Relaxed surfaces of YNi3 (R-3m)

Miller indices refer to the conventional cell with roughly a = 4.9 Å, c = 24.1 Å. A slab's termination, or an adsorbate's site, needn't be the most stable one. Unless it was free, the lattice is the bulk crystal's, which may come from another functional.

A (0001) slab (36 Ni and 12 Y atoms, net moment 10.1 μB), relaxed in r2SCAN:
48
Lattice="4.9309 0 0 0 8.5406 0 0 0 31.3914" pbc="T T F"
Ni 0 8.517 7.872
Y 2.465 1.398 8.194
Y 0 5.708 8.264
Ni 0 1.443 9.719
Ni 1.235 3.572 9.734
Ni 3.696 3.572 9.734
Ni 1.241 7.811 9.748
Ni 3.69 7.811 9.748
Ni 2.465 5.683 9.76
Y 2.465 1.419 11.615
Y 0 5.699 11.643
Ni 0 0.015 11.688
Ni 0 2.854 11.664
Ni 2.465 4.258 11.682
Ni 2.465 7.11 11.682
Ni 0 1.426 13.632
Ni 1.233 3.561 13.634
Ni 3.698 3.561 13.634
Ni 2.465 5.689 13.638
Ni 1.229 7.831 13.636
Ni 3.702 7.831 13.636
Y 2.465 1.424 15.002
Y 0 5.694 15.011
Ni 0 2.845 15.695
Ni 2.465 7.119 15.696
Y 0 0 16.389
Y 2.465 4.27 16.38
Ni 1.236 2.133 17.756
Ni 3.695 2.133 17.756
Ni 0 4.275 17.753
Ni 1.233 6.403 17.758
Ni 3.698 6.403 17.758
Ni 2.465 8.538 17.759
Ni 2.465 1.409 19.704
Ni 0 2.854 19.709
Y 2.465 4.265 19.748
Ni 0 5.706 19.709
Ni 2.465 7.111 19.727
Y 0 0.005 19.776
Ni 1.225 2.153 21.643
Ni 3.706 2.153 21.643
Ni 0 4.281 21.631
Ni 1.231 6.392 21.657
Ni 3.7 6.392 21.657
Ni 2.465 8.521 21.673
Y 2.465 4.256 23.128
Y 0 0.026 23.197
Ni 2.465 1.447 23.519

A (0001) slab (18 Ni and 6 Y atoms, net moment 5.2 μB), relaxed in r2SCAN with the first 9 atoms held:
24
Lattice="4.9309 0 0 -2.4655 4.2703 0 0 0 30.7169" pbc="T T F"
Ni 0 1.419 13.632
Ni -1.236 3.561 13.632
Ni 1.236 3.561 13.632
Y 2.465 1.423 15.021
Ni 0 2.847 15.696
Y 0 0 16.37
Ni 2.465 0.004 17.759
Ni 1.236 2.133 17.759
Ni 3.695 2.133 17.759
Ni 0 0 7.87
Y 2.465 1.423 8.122
Ni 0 1.431 9.737
Ni -1.226 3.555 9.737
Ni 1.226 3.555 9.737
Y 2.465 1.423 11.608
Ni 0 0 11.69
Ni 0 2.847 11.675
Y 0 0 19.735
Ni 2.465 1.423 19.716
Ni 0 2.847 19.723
Ni 2.465 0.001 21.65
Ni 1.233 2.135 21.65
Ni 3.697 2.135 21.65
Y 0 0 23.057

A (10-11) slab (54 Ni and 18 Y atoms, net moment 12.6 μB), relaxed in r2SCAN:
72
Lattice="8.5345 0 0 2.8489 9.4414 0 0 0 27.915" pbc="T T F"
Y 2.943 9.413 8.006
Y 5.152 1.001 8.084
Ni 7.39 2.744 8.146
Y 6.768 5.702 8.142
Ni 8.921 7.789 8.144
Ni 0.987 2.375 9.163
Ni 2.372 6.924 9.182
Ni 4.707 7.574 9.448
Ni 2.547 0.543 9.476
Ni 3.289 2.844 9.494
Ni 4.047 5.248 9.467
Ni 5.666 3.429 9.663
Ni 7.078 8.177 9.666
Ni 7.36 1.617 10.138
Ni 8.031 4.035 10.073
Ni 8.729 6.365 10.07
Ni 9.499 8.75 10.136
Ni 1.826 4.613 10.224
Ni 3.318 9.281 10.566
Y 4.602 1.186 11.246
Y 6.016 5.912 11.24
Ni 3.953 3.964 11.505
Ni 5.438 8.656 11.529
Y 1.443 2.176 11.866
Y 2.85 6.824 11.863
Ni 7.384 0.347 12.235
Ni 8.852 5.055 12.153
Y 6.79 3.11 12.434
Y 8.224 7.811 12.436
Ni 2.385 4.433 13.295
Ni 3.806 9.146 13.25
Ni 3.274 0.294 13.609
Ni 3.991 2.663 13.598
Ni 4.707 5.016 13.612
Ni 5.42 7.381 13.624
Ni 5.692 0.858 13.957
Ni 7.116 5.578 13.957
Ni 8.11 1.421 14.306
Ni 8.813 3.776 14.291
Ni 9.525 6.141 14.303
Ni 10.241 8.494 14.317
Ni 3.313 6.724 14.62
Ni 1.891 2.011 14.665
Y 6.008 3.346 15.479
Y 7.443 8.047 15.481
Ni 4 1.368 15.68
Ni 5.38 6.102 15.762
Y 4.254 8.981 16.049
Y 2.848 4.333 16.052
Ni 8.794 2.501 16.386
Ni 10.279 7.193 16.41
Y 6.781 0.53 16.669
Y 8.216 5.245 16.675
Ni 2.38 1.876 17.349
Ni 3.871 6.544 17.691
Ni 4.024 0.099 17.777
Ni 4.733 2.407 17.779
Ni 5.504 4.791 17.845
Ni 6.201 7.122 17.842
Ni 7.154 2.98 18.249
Ni 8.566 7.728 18.252
Ni 8.836 1.172 18.439
Ni 10.186 5.909 18.448
Ni 10.943 8.313 18.421
Ni 9.526 3.583 18.467
Ni 3.326 4.233 18.733
Ni 4.711 8.782 18.752
Y 6.231 0.715 19.831
Ni 5.311 3.368 19.771
Y 7.464 5.455 19.773
Ni 6.842 8.413 19.769
Y 2.754 1.744 19.909

A (01-12) slab (27 Ni and 9 Y atoms, net moment 6.8 μB), relaxed in r2SCAN:
36
Lattice="4.9309 0 0 0 8.5345 0 0 0 26.0741" pbc="T T F"
Y 2.465 3.847 7.656
Ni 1.25 1.094 7.823
Ni 3.681 1.094 7.823
Ni 0 7.535 7.878
Ni 0 5.269 8.413
Ni 0 2.862 8.922
Y 2.465 7.114 9.062
Ni 0 0.409 9.747
Y 2.465 1.772 10.139
Ni 1.267 4.515 10.286
Ni 3.664 4.515 10.286
Ni 0 6.608 10.385
Ni 2.465 6.14 11.674
Ni 1.232 8.236 11.711
Ni 3.699 8.236 11.711
Y 0 2.547 11.908
Ni 2.465 3.853 12.361
Ni 2.465 1.418 13.037
Y 0 5.686 13.037
Ni 2.465 7.518 13.713
Y 0 0.29 14.166
Ni 1.232 3.135 14.363
Ni 3.699 3.135 14.363
Ni 2.465 5.231 14.401
Ni 0 4.763 15.689
Ni 1.267 6.856 15.788
Ni 3.664 6.856 15.788
Y 2.465 1.065 15.935
Ni 0 2.428 16.327
Y 2.465 4.257 17.012
Ni 0 8.509 17.152
Ni 0 6.102 17.661
Ni 0 3.836 18.196
Ni 1.25 1.743 18.251
Ni 3.681 1.743 18.251
Y 2.465 7.524 18.418

A (10-14) slab (27 Ni and 9 Y atoms, net moment 6.9 μB), relaxed in r2SCAN:
36
Lattice="4.9309 0 0 0 9.8566 0 0 0 25.3746" pbc="T T F"
Y 0 6.792 7.706
Ni 0 1.557 8.19
Ni 0 3.908 8.232
Ni 1.223 9.361 8.696
Ni 3.708 9.361 8.696
Y 2.465 2.584 9.092
Ni 2.465 7.338 9.178
Ni 1.231 5.303 9.772
Ni 3.7 5.303 9.772
Ni 0 0.864 10.359
Ni 0 3.301 10.441
Y 0 7.675 10.725
Y 2.465 9.619 11.132
Ni 2.465 4.068 11.487
Ni 2.465 6.496 11.546
Ni 1.243 2.09 12.11
Ni 3.688 2.09 12.11
Y 0 4.923 12.687
Ni 0 9.851 12.687
Ni 1.243 7.756 13.265
Ni 3.688 7.756 13.265
Ni 2.465 3.35 13.829
Ni 2.465 5.778 13.887
Y 2.465 0.227 14.243
Y 0 2.171 14.649
Ni 0 6.545 14.933
Ni 0 8.982 15.015
Ni 1.231 4.543 15.602
Ni 3.7 4.543 15.602
Ni 2.465 2.508 16.197
Y 2.465 7.262 16.282
Ni 1.223 0.485 16.679
Ni 3.708 0.485 16.679
Ni 0 5.938 17.142
Ni 0 8.289 17.185
Y 0 3.054 17.669
